Relaxed surfaces of V3Cu4Li5S12 (P222)

Miller indices refer to the conventional cell with roughly a = 17.4 Å, b = 6.0 Å, c = 5.4 Å. A slab's termination, or an adsorbate's site, needn't be the most stable one. Unless it was free, the lattice is the bulk crystal's, which may come from another functional.

A (100) slab (8 Cu, 10 Li, 24 S and 6 V atoms), relaxed in r2SCAN with the first 26 atoms held:
48
Lattice="7.9928 0 0 0.8402 7.9485 0 0 0 31.7989" pbc="T T F"
S 8.1 1.762 11.507
S 4.309 2.212 11.507
S 4.524 5.737 11.507
S 0.733 6.186 11.507
Li 0 0 13.218
Li 4.417 3.974 13.218
S 6.225 0.075 14.932
S 6.184 3.899 14.932
S 2.649 4.049 14.932
S 2.608 7.874 14.932
V 0 0 16.187
Li 2.208 1.987 16.188
Cu 6.205 1.987 16.178
V 4.417 3.974 16.187
Cu 2.628 5.961 16.178
Li 6.625 5.961 16.188
S 8.098 1.785 17.446
S 4.311 2.19 17.446
S 4.522 5.759 17.446
S 0.735 6.164 17.446
Cu 0 0 18.869
Cu 4.417 3.974 18.869
S 6.207 0.083 20.291
S 6.202 3.891 20.291
S 2.631 4.057 20.291
S 2.626 7.866 20.291
Li 0 0 7.487
S 6.225 0.077 8.993
S 6.185 3.897 8.991
S 2.648 4.052 8.991
S 2.608 7.871 8.993
V 4.417 3.974 10.217
V 0 0 10.274
Li 2.225 2.028 10.267
Cu 6.22 2.008 10.256
Cu 2.613 5.941 10.256
Li 6.608 5.921 10.267
Li 2.167 1.977 21.531
V 4.417 3.974 21.526
Li 6.666 5.972 21.531
V 0 0 21.582
Cu 6.226 2 21.552
Cu 2.607 5.949 21.552
S 8.105 1.77 22.804
S 4.303 2.204 22.805
S 4.53 5.744 22.805
S 0.728 6.178 22.804
Li 4.417 3.974 24.312
